Relaxed surfaces of Mg3NiSi2O8 (R-3m)

Miller indices refer to the conventional cell with roughly a = 5.7 Å, c = 14.0 Å. A slab's termination, or an adsorbate's site, needn't be the most stable one. Unless it was free, the lattice is the bulk crystal's, which may come from another functional.

A (01-12) slab (12 Mg, 4 Ni, 32 O and 8 Si atoms), relaxed in r2SCAN+U:
56
Lattice="5.6742 0 0 0 5.7208 0 0 0 30.434" pbc="T T F"
O 3.011 0.243 7.028
O 5.399 5.245 7.103
Mg 1.364 5.685 7.613
Si 4.184 5.643 8.02
O 4.274 1.346 9.039
Mg 5.651 2.876 9.107
O 4.103 4.254 9.085
O 1.352 1.264 9.23
Ni 2.742 2.769 9.186
O 1.374 4.367 9.247
Si 1.369 5.677 10.269
Mg 4.209 1.389 11.138
O 2.681 2.804 11.229
O 5.661 2.824 11.196
Mg 4.168 4.237 11.157
O 2.733 5.692 11.182
O 5.659 5.668 11.164
Si 1.315 2.816 12.182
O 1.32 1.464 13.147
O 1.329 4.172 13.143
O 4.163 1.469 13.243
O 4.157 4.168 13.246
Mg 2.756 5.687 13.211
Ni 5.57 5.675 13.212
Si 4.163 2.817 14.211
Mg 1.296 1.387 15.217
O 2.795 2.815 15.156
O 5.507 2.819 15.179
Mg 1.303 4.247 15.213
O 2.766 5.68 15.251
O 5.479 5.676 15.275
Si 4.11 5.677 16.22
O 4.116 1.307 17.185
Ni 2.703 2.813 17.218
Mg 5.517 2.826 17.22
O 4.11 4.329 17.187
O 1.27 1.31 17.288
O 1.279 4.323 17.284
Si 1.284 5.675 18.249
O 5.54 2.83 19.249
O 2.612 5.682 19.235
O 5.591 5.662 19.201
Mg 4.105 1.375 19.273
O 2.614 2.806 19.267
Mg 4.063 4.247 19.294
Si 1.23 2.815 20.162
O 1.225 1.505 21.182
O 1.246 4.123 21.202
Ni 5.532 5.627 21.243
Mg 2.622 0.015 21.325
O 4.17 1.389 21.343
O 3.999 4.201 21.395
Si 4.089 2.775 22.41
Mg 1.235 2.826 22.818
O 2.872 2.372 23.323
O 5.26 3.09 23.405

A (01-12) slab (12 Mg, 4 Ni, 32 O and 8 Si atoms), relaxed in r2SCAN+U with the first 21 atoms held:
56
Lattice="5.6742 0 0 0 5.7208 0 0 0 29.4693" pbc="T T F"
O 2.795 2.86 12.131
O 2.767 0 12.219
O 5.482 0 12.24
Mg 1.302 1.43 12.185
O 5.511 2.86 12.152
Mg 1.302 4.291 12.185
Si 4.113 0 13.182
O 4.117 1.354 14.147
O 4.117 4.367 14.147
Ni 2.697 2.86 14.2
Mg 5.534 2.86 14.2
O 1.276 1.354 14.252
O 1.276 4.367 14.252
Si 1.281 0 15.217
O 2.627 0 16.18
O 5.586 0 16.159
Mg 4.092 1.43 16.214
O 5.557 2.86 16.247
Mg 4.092 4.291 16.214
O 2.598 2.86 16.268
Si 1.229 2.86 17.211
Si 1.368 0 7.142
O 2.773 0 8.073
O 5.628 0 8.062
Mg 4.19 1.513 8.209
O 2.69 2.86 8.195
O 5.659 2.86 8.18
Mg 4.19 4.208 8.209
Si 1.33 2.86 9.118
O 1.328 1.496 10.1
O 1.328 4.225 10.1
Mg 2.743 0 10.173
Ni 5.574 0 10.17
O 4.159 1.505 10.239
O 4.159 4.216 10.239
Si 4.165 2.86 11.198
Mg 2.647 0 18.242
Ni 5.496 0 18.241
O 1.233 1.506 18.179
O 1.233 4.215 18.179
O 4.073 1.49 18.261
O 4.073 4.231 18.261
Si 4.085 2.86 19.197
O 2.724 2.86 20.128
O 5.398 2.86 20.168
O 2.645 0 20.323
Mg 1.197 1.453 20.259
Mg 1.197 4.267 20.259
O 5.397 0 20.38
Si 3.992 0 21.297
Ni 2.745 2.86 22.15
O 4.007 1.386 22.211
Mg 5.326 2.86 22.234
O 4.007 4.335 22.211
O 1.319 1.781 22.275
O 1.319 3.94 22.275

A (01-18) slab (24 Mg, 8 Ni, 64 O and 16 Si atoms), relaxed in r2SCAN+U:
112
Lattice="5.7208 0 0 0 13.994 0 0 0 27.4718" pbc="T T F"
O 5.215 3.02 6.368
Mg 4.444 1.311 6.754
O 4.869 5.523 7.222
O 5.597 0.016 7.405
Si 5.44 3.944 7.612
O 0.624 7.835 7.68
Ni 2.93 4.934 7.931
O 2.97 0.926 7.98
Mg 2.156 9.032 7.997
Si 5.256 6.819 8.202
O 1.216 4.04 8.308
O 3.699 7.578 8.267
Mg 1.351 13.864 8.585
O 4.21 3.641 8.723
O 3.711 10.282 8.758
Mg 4.342 13.642 8.811
O 1.304 10.551 8.875
Mg 2.936 2.184 9.459
Ni 5.4 9.801 9.512
O 5.584 6.032 9.628
O 2.776 12.691 9.6
O 2.851 5.817 9.726
Si 2.633 11.073 9.697
Si 3.131 7.437 9.876
O 0.009 12.797 9.861
O 1.329 1.264 10.346
O 1.749 8.145 10.296
O 4.372 1.197 10.433
Mg 1.372 4.657 10.376
Mg 4.24 4.621 10.532
O 4.394 8.217 10.572
Ni 2.804 0.023 11.207
Si 5.717 1.745 11.193
O 5.71 3.44 11.175
O 2.8 3.46 11.252
Mg 0.125 7.084 11.308
O 2.793 10.572 11.28
O 5.664 10.625 11.348
Si 5.683 12.308 11.361
O 1.527 5.905 12.127
O 4.215 5.935 12.119
Mg 1.412 9.419 12.105
O 1.338 12.832 12.146
O 4.298 12.832 12.125
Mg 4.287 9.411 12.177
O 5.717 1.236 12.773
Si 2.823 2.939 12.822
O 2.828 1.287 12.864
Ni 5.71 4.705 12.87
Si 2.872 6.459 12.941
O 2.848 8.124 12.936
O 0.032 8.207 12.985
Mg 2.824 11.73 12.993
O 1.477 3.52 13.621
O 4.177 3.526 13.607
Mg 4.268 0.06 13.716
Mg 1.408 0.052 13.752
O 4.337 10.585 13.848
O 1.317 10.58 13.861
Mg 5.684 2.375 14.475
O 2.892 5.898 14.484
O 5.708 5.982 14.534
Si 0.012 7.646 14.528
Ni 2.849 9.4 14.599
Si 5.684 11.167 14.647
O 5.688 12.818 14.604
O 2.857 12.869 14.695
O 1.438 1.273 15.343
O 4.198 1.273 15.322
Mg 1.426 4.695 15.291
O 1.355 8.17 15.35
O 4.388 8.201 15.342
Mg 4.272 4.686 15.364
Si 2.822 1.797 16.107
O 2.803 3.48 16.12
O 5.653 3.533 16.189
Mg 2.987 7.021 16.162
O 5.661 10.646 16.217
Ni 5.664 0.088 16.261
O 2.851 10.665 16.293
Si 2.857 12.361 16.275
O 1.535 5.888 16.897
Mg 1.38 9.484 16.936
O 1.512 12.909 17.035
Mg 4.233 9.448 17.092
O 4.189 12.841 17.122
O 4.612 5.96 17.176
O 2.869 1.309 17.607
Si 0.273 6.67 17.593
O 5.713 8.29 17.743
Si 5.491 3.032 17.772
O 2.725 8.074 17.84
O 5.635 1.414 17.869
Ni 2.536 4.301 17.956
Mg 0.075 11.921 18.008
O 4.163 3.555 18.593
Mg 1.481 0.463 18.657
O 0.848 3.823 18.711
O 1.351 10.466 18.745
Mg 4.21 0.241 18.883
O 0.842 6.528 19.202
O 4.078 10.066 19.16
Si 2.397 7.288 19.267
Mg 5.014 5.075 19.468
Ni 0.071 9.172 19.537
O 0.109 13.179 19.488
O 3.488 6.275 19.793
Si 2.581 10.162 19.856
O 2.736 0.096 20.063
O 2.009 8.585 20.247
Mg 1.583 12.794 20.714
O 2.357 11.087 21.1

A (10-11) slab (18 Mg, 6 Ni, 48 O and 12 Si atoms), relaxed in r2SCAN+U:
84
Lattice="5.7208 0 0 0 9.801 0 0 0 28.3136" pbc="T T F"
Ni 2.706 4.781 7.442
Mg 4.748 7.366 7.816
Mg 3.739 1.987 7.858
O 1.074 5.429 7.931
O 4.352 5.474 7.855
O 2.089 0.764 8.127
O 5.418 3.044 8.095
O 4.551 0.351 8.336
O 3.064 8.034 8.262
O 2.623 3.325 8.545
Si 5.553 4.562 8.634
O 0.466 7.983 8.747
Si 3.108 9.55 8.872
Mg 0.458 1.317 9.049
Mg 2.002 6.703 9.183
Si 2.717 3.321 10.191
O 5.601 4.809 10.26
Si 0.095 8.193 10.306
O 2.912 9.692 10.522
O 1.384 2.437 10.603
O 4.06 2.495 10.608
O 2.723 4.92 10.573
O 4.434 7.415 10.667
O 0.086 9.784 10.674
O 1.392 7.352 10.898
Ni 5.625 3.214 11.724
Mg 4.274 5.706 11.674
Mg 1.44 0.803 11.842
Mg 4.308 0.805 11.758
Mg 1.483 5.694 11.94
Ni 2.947 8.13 11.869
O 2.859 1.637 12.998
O 1.479 3.969 12.971
O 4.181 4.007 12.957
O 5.716 6.529 13.012
O 1.382 8.916 13.033
O 4.413 8.927 13.039
O 5.704 1.605 13.1
O 2.914 6.486 13.097
Si 2.844 3.197 13.552
Si 0.036 8.101 13.564
Mg 5.701 4.826 14.136
Mg 2.84 9.767 14.173
Si 2.896 6.492 14.745
Si 5.704 1.596 14.756
O 2.844 3.187 15.208
O 0.054 8.108 15.211
O 4.34 0.823 15.337
O 5.719 3.156 15.31
O 1.553 5.666 15.27
O 4.242 5.678 15.275
O 2.856 8.064 15.296
O 1.32 0.786 15.351
Ni 0.086 6.464 16.439
Mg 4.343 8.9 16.368
Mg 4.3 3.989 16.466
Ni 2.765 1.578 16.585
Mg 1.447 3.988 16.551
Mg 1.414 8.887 16.634
O 4.252 7.241 17.41
O 2.946 4.81 17.635
O 1.574 7.178 17.641
O 1.2 2.298 17.7
O 4.244 2.356 17.706
O 5.584 9.674 17.735
O 0.051 4.902 17.786
Si 2.955 6.401 18.002
O 2.741 9.784 18.049
Si 5.577 1.471 18.118
Mg 4.862 7.891 19.125
Mg 3.319 3.476 19.26
Si 0.248 5.044 19.437
O 3.327 6.61 19.561
Si 2.693 0.231 19.674
O 5.483 1.468 19.763
O 1.691 4.442 19.972
O 0.204 6.56 20.046
O 2.558 1.749 20.214
O 4.95 4.029 20.181
O 3.935 9.165 20.378
Mg 0.879 2.806 20.45
Mg 1.887 7.228 20.492
O 1.492 9.121 20.455
Ni 5.567 0.012 20.867

A (11-20) slab (12 Mg, 4 Ni, 32 O and 8 Si atoms), relaxed in r2SCAN+U with the first 22 atoms held:
56
Lattice="5.6742 0 0 0.0935 8.057 0 0 0 25.7615" pbc="T T F"
Si 1.416 1.017 11.527
O 0.07 1.981 11.527
O 2.785 1.96 11.527
Mg 0.047 4.028 11.527
Ni 2.884 4.028 11.527
O 2.982 6.097 11.527
O 5.698 6.076 11.527
Si 4.352 7.04 11.527
O 1.42 0.053 12.881
O 4.347 8.004 12.881
Mg 4.279 2.014 12.957
O 1.463 3.976 13.033
O 4.304 4.081 13.033
Mg 1.489 6.043 12.957
Ni 0 0 14.387
Mg 2.837 0 14.387
O 2.814 2.048 14.387
O 0.098 2.069 14.387
Si 1.468 3.011 14.387
Si 4.3 5.046 14.387
O 2.954 6.009 14.387
O 5.669 5.988 14.387
Mg 2.246 5.122 7.125
O 4.278 0.353 7.255
Mg 4.344 2.309 7.34
O 1.207 3.616 7.256
O 4.043 4.278 7.289
O 5.73 6.034 8.575
O 2.987 6.105 8.628
Mg 2.938 0.046 8.681
Ni 5.566 0.001 8.655
O 2.774 2.046 8.695
Si 1.399 2.936 8.702
Si 4.374 5.126 8.654
O 0.05 2.006 8.784
O 1.468 3.997 9.998
O 4.331 4.127 9.988
Mg 1.482 6.076 10.038
Mg 4.247 2.01 10.126
O 1.435 0.063 10.156
O 4.358 8.008 10.207
O 1.374 4.007 15.716
O 4.394 4.049 15.716
O 1.452 0.104 15.919
O 4.316 7.953 15.919
Mg 4.578 1.874 16.021
Mg 1.192 6.182 16.019
Ni 2.884 4.028 16.932
Si 1.873 1.079 17.234
O 3.053 2.212 17.179
Mg 0.047 4.029 17.219
O 2.716 5.845 17.178
Si 3.896 6.978 17.235
O 0.496 1.982 17.49
O 5.273 6.075 17.49
O 2.837 0 18.114
